Relaxed structures: Hf2B3

In Hf2B3, every B atom was replaced by C, P or Ga. Each began in the structure of Hf2B3, and the atoms and the lattice relaxed within its symmetry.

Hf2B3 (Cmcm), relaxed in PBEsol (VASP):
{"group": "Cmcm", "cell": {"a": 3.448, "b": 20.02, "c": 3.153}, "sites": [["B", "4c", 0, 0.3399, 0.25], ["B", "4c", 0, 0.3866, 0.75], ["B", "4c", 0, 0.4774, 0.75], ["Hf", "4c", 0, 0.0678, 0.75], ["Hf", "4c", 0, 0.2025, 0.25]]}

Hf2B3 (Cmcm), relaxed in r2SCAN+rVV10 (VASP):
{"group": "Cmcm", "cell": {"a": 3.467, "b": 20.068, "c": 3.164}, "sites": [["B", "4c", 0, 0.3398, 0.25], ["B", "4c", 0, 0.3867, 0.75], ["B", "4c", 0, 0.4774, 0.75], ["Hf", "4c", 0, 0.0678, 0.75], ["Hf", "4c", 0, 0.2025, 0.25]]}

Hf2B3 (Cmcm), relaxed in MS-PBEl (VASP):
{"group": "Cmcm", "cell": {"a": 3.477, "b": 20.072, "c": 3.16}, "sites": [["B", "4c", 0, 0.34, 0.25], ["B", "4c", 0, 0.3867, 0.75], ["B", "4c", 0, 0.4774, 0.75], ["Hf", "4c", 0, 0.0678, 0.75], ["Hf", "4c", 0, 0.2025, 0.25]]}

Hf2C3 (Cmcm), unstable to distortion according to a learned potential, relaxed in r2SCAN (VASP):
{"group": "Cmcm", "cell": {"a": 3.146, "b": 21.976, "c": 3.302}, "sites": [["C", "4c", 0, 0.2993, 0.75], ["C", "4c", 0, 0.4166, 0.25], ["C", "4c", 0, 0.4834, 0.25], ["Hf", "4c", 0, 0.0648, 0.25], ["Hf", "4c", 0, 0.1971, 0.75]]}

Hf2C3 (Cmcm), unstable to distortion according to a learned potential, relaxed in PBEsol (VASP):
{"group": "Cmcm", "cell": {"a": 3.131, "b": 21.21, "c": 3.3}, "sites": [["C", "4c", 0, 0.3002, 0.75], ["C", "4c", 0, 0.413, 0.25], ["C", "4c", 0, 0.4822, 0.25], ["Hf", "4c", 0, 0.0652, 0.25], ["Hf", "4c", 0, 0.1945, 0.75]]}

Hf2C3 (Cmcm), unstable to distortion according to a learned potential, relaxed in MS-PBEl (VASP):
{"group": "Cmcm", "cell": {"a": 3.147, "b": 21.841, "c": 3.31}, "sites": [["C", "4c", 0, 0.2996, 0.75], ["C", "4c", 0, 0.4159, 0.25], ["C", "4c", 0, 0.4832, 0.25], ["Hf", "4c", 0, 0.0645, 0.25], ["Hf", "4c", 0, 0.1967, 0.75]]}

Hf2P3 (Cmcm), unstable to distortion according to a learned potential, relaxed in PBEsol (VASP):
{"group": "Cmcm", "cell": {"a": 3.495, "b": 28.61, "c": 3.41}, "sites": [["Hf", "4c", 0, 0.0789, 0.25], ["Hf", "4c", 0, 0.1864, 0.75], ["P", "4c", 0, 0.2813, 0.75], ["P", "4c", 0, 0.3792, 0.25], ["P", "4c", 0, 0.4593, 0.25]]}

Hf2P3 (Cmcm), unstable to distortion according to a learned potential, relaxed in MS-PBEl (VASP):
{"group": "Cmcm", "cell": {"a": 3.518, "b": 29.288, "c": 3.454}, "sites": [["Hf", "4c", 0, 0.0822, 0.75], ["Hf", "4c", 0, 0.1878, 0.25], ["P", "4c", 0, 0.2813, 0.25], ["P", "4c", 0, 0.3766, 0.75], ["P", "4c", 0, 0.4546, 0.75]]}

Hf2Ga3 (Cmcm), relaxed in PBEsol (VASP) (doubtful: two programs disagree under PBEsol):
{"group": "Cmcm", "cell": {"a": 3.514, "b": 24.639, "c": 4.0}, "sites": [["Ga", "4c", 0, 0.3228, 0.75], ["Ga", "4c", 0, 0.3798, 0.25], ["Ga", "4c", 0, 0.4752, 0.25], ["Hf", "4c", 0, 0.073, 0.25], ["Hf", "4c", 0, 0.2115, 0.75]]}

Hf2Ga3 (Cmcm), relaxed in r2SCAN+rVV10 (VASP):
{"group": "Cmcm", "cell": {"a": 3.634, "b": 24.454, "c": 3.94}, "sites": [["Ga", "4c", 0, 0.3224, 0.25], ["Ga", "4c", 0, 0.3797, 0.75], ["Ga", "4c", 0, 0.4749, 0.75], ["Hf", "4c", 0, 0.0732, 0.75], ["Hf", "4c", 0, 0.2103, 0.25]]}

Hf2Ga3 (Cmcm), relaxed in MS-PBEl (VASP):
{"group": "Cmcm", "cell": {"a": 3.593, "b": 24.716, "c": 3.977}, "sites": [["Ga", "4c", 0, 0.3221, 0.75], ["Ga", "4c", 0, 0.3794, 0.25], ["Ga", "4c", 0, 0.4746, 0.25], ["Hf", "4c", 0, 0.073, 0.25], ["Hf", "4c", 0, 0.2111, 0.75]]}

Hf2C3 (Cmcm), held on the lattice of Hf2B3, relaxed in r2SCAN (VASP):
{"group": "Cmcm", "cell": {"a": 3.473, "b": 20.092, "c": 3.166}, "sites": [["C", "4c", 0, 0.3048, 0.75], ["C", "4c", 0, 0.3807, 0.25], ["C", "4c", 0, 0.4495, 0.25], ["Hf", "4c", 0, 0.0634, 0.25], ["Hf", "4c", 0, 0.1974, 0.75]]}

Hf2C3 (Cmcm), held on the lattice of Hf2B3, relaxed in PBEsol (VASP):
{"group": "Cmcm", "cell": {"a": 3.448, "b": 20.02, "c": 3.153}, "sites": [["C", "4c", 0, 0.31, 0.75], ["C", "4c", 0, 0.3778, 0.25], ["C", "4c", 0, 0.4481, 0.25], ["Hf", "4c", 0, 0.0654, 0.25], ["Hf", "4c", 0, 0.1995, 0.75]]}

Hf2C3 (Cmcm), held on the lattice of Hf2B3, relaxed in MS-PBEl (VASP):
{"group": "Cmcm", "cell": {"a": 3.477, "b": 20.072, "c": 3.16}, "sites": [["C", "4c", 0, 0.3062, 0.25], ["C", "4c", 0, 0.3793, 0.75], ["C", "4c", 0, 0.4488, 0.75], ["Hf", "4c", 0, 0.0641, 0.75], ["Hf", "4c", 0, 0.198, 0.25]]}
